Relaxed structures: P42/mnm RuO2(110) on Pnnm NiSb2(101)

2 cells of RuO2(110) on 1 of NiSb2(101), with [001] along [010]; the film is strained by +2.0% and +1.2% in the plane and −0.4% along its normal. The learned potential PET-MAD placed the film on the substrate, for up to three pairs of terminations. DFT then relaxed up to 6 Å on each side of the interface, with the rest of the substrate held and the rest of the film rigid, and the same atoms of each slab alone.

The interface (8 Ni, 32 O, 16 Ru and 16 Sb atoms), relaxed in r2SCAN+rVV10:
72
Lattice="6.2945 0 0 0 6.4464 0 0 0 38.4" pbc="T T F"
Sb 0.939 2.286 7.356
Sb 2.21 5.511 7.363
Ni 0.052 0.081 8.148
Ni 3.094 3.307 8.153
Sb 4.01 0.977 8.533
Sb 5.434 4.197 8.534
Sb 0.903 0.366 10.427
Sb 2.241 3.59 10.429
Ni 3.165 1.292 11.017
Ni 6.274 4.512 11.017
Sb 5.406 2.211 11.709
Sb 4.033 5.435 11.708
Sb 0.858 4.604 13.433
Sb 2.276 1.363 13.451
Ni 0.018 2.281 14.111
Ni 3.122 5.488 14.099
Sb 5.372 6.439 14.741
Sb 4.03 3.196 14.816
Sb 1.078 2.254 16.511
Sb 2.322 5.573 16.573
Ni 0.011 0.074 17.09
Ni 3.319 3.268 17.326
Sb 5.636 4.229 17.491
Sb 4.087 0.901 17.933
O 3.167 3.569 19.242
O 6.253 3.572 19.258
O 1.608 5.605 20.345
O 1.596 1.622 20.407
Ru 1.602 3.616 20.44
Ru 0.035 0.39 20.51
Ru 3.185 0.393 20.454
Ru 4.71 3.613 20.521
O 4.758 5.563 20.456
O 4.771 1.669 20.555
O 0.04 3.633 21.685
O 3.133 3.618 21.683
O 0.033 0.363 22.398
O 3.17 0.354 22.403
Ru 1.603 0.37 23.598
Ru 4.739 0.371 23.597
O 1.591 2.342 23.6
O 4.741 2.344 23.595
Ru 0.019 3.596 23.6
Ru 3.161 3.594 23.606
O 1.592 4.846 23.612
O 4.739 4.845 23.604
O 0.023 0.372 24.818
O 3.171 0.372 24.818
O 0.023 3.594 25.532
O 3.17 3.594 25.532
Ru 1.597 3.595 26.74
Ru 4.744 3.595 26.74
O 1.597 5.577 26.749
O 4.745 5.577 26.749
Ru 0.024 0.374 26.764
Ru 3.171 0.374 26.764
O 1.597 1.615 26.75
O 4.744 1.615 26.75
O 0.022 3.595 27.944
O 3.169 3.595 27.944
O 0.025 0.373 28.7
O 3.172 0.373 28.7
Ru 0.022 3.598 29.806
Ru 3.17 3.598 29.806
Ru 1.594 0.374 29.981
Ru 4.741 0.374 29.981
O 1.595 2.379 29.955
O 4.742 2.379 29.955
O 1.596 4.818 29.954
O 4.743 4.818 29.954
O 0.018 0.377 31.048
O 3.165 0.377 31.048

The strained slab of P42/mnm RuO2(110) alone (32 O and 16 Ru atoms), relaxed in r2SCAN+rVV10:
48
Lattice="6.2945 0 0 0 6.4464 0 0 0 25.6" pbc="T T F"
O 0.034 3.596 6.942
O 3.181 3.596 6.942
Ru 1.608 3.595 7.999
Ru 4.755 3.595 7.999
O 1.607 1.595 8.055
O 4.755 1.595 8.055
O 1.607 5.596 8.054
O 4.754 5.596 8.054
Ru 0.034 0.372 8.192
Ru 3.181 0.372 8.192
O 0.034 3.595 9.293
O 3.181 3.595 9.293
O 0.034 0.371 10.044
O 3.181 0.371 10.044
Ru 1.608 0.371 11.242
Ru 4.755 0.371 11.242
O 1.608 2.347 11.222
O 4.755 2.347 11.222
Ru 0.034 3.594 11.212
Ru 3.181 3.594 11.212
O 1.607 4.841 11.222
O 4.755 4.841 11.222
O 0.034 0.371 12.443
O 3.182 0.371 12.443
O 0.034 3.592 13.157
O 3.181 3.592 13.157
Ru 0.035 0.373 14.388
Ru 3.182 0.373 14.388
O 1.608 1.613 14.375
O 4.755 1.613 14.375
Ru 1.608 3.594 14.364
Ru 4.755 3.594 14.364
O 1.609 5.575 14.374
O 4.756 5.575 14.374
O 0.033 3.593 15.568
O 3.181 3.593 15.568
O 0.036 0.371 16.324
O 3.183 0.371 16.324
Ru 0.034 3.597 17.431
Ru 3.181 3.597 17.431
Ru 1.605 0.372 17.606
Ru 4.752 0.372 17.606
O 1.606 2.377 17.579
O 4.753 2.377 17.579
O 1.607 4.816 17.578
O 4.755 4.816 17.578
O 0.029 0.375 18.672
O 3.177 0.375 18.672
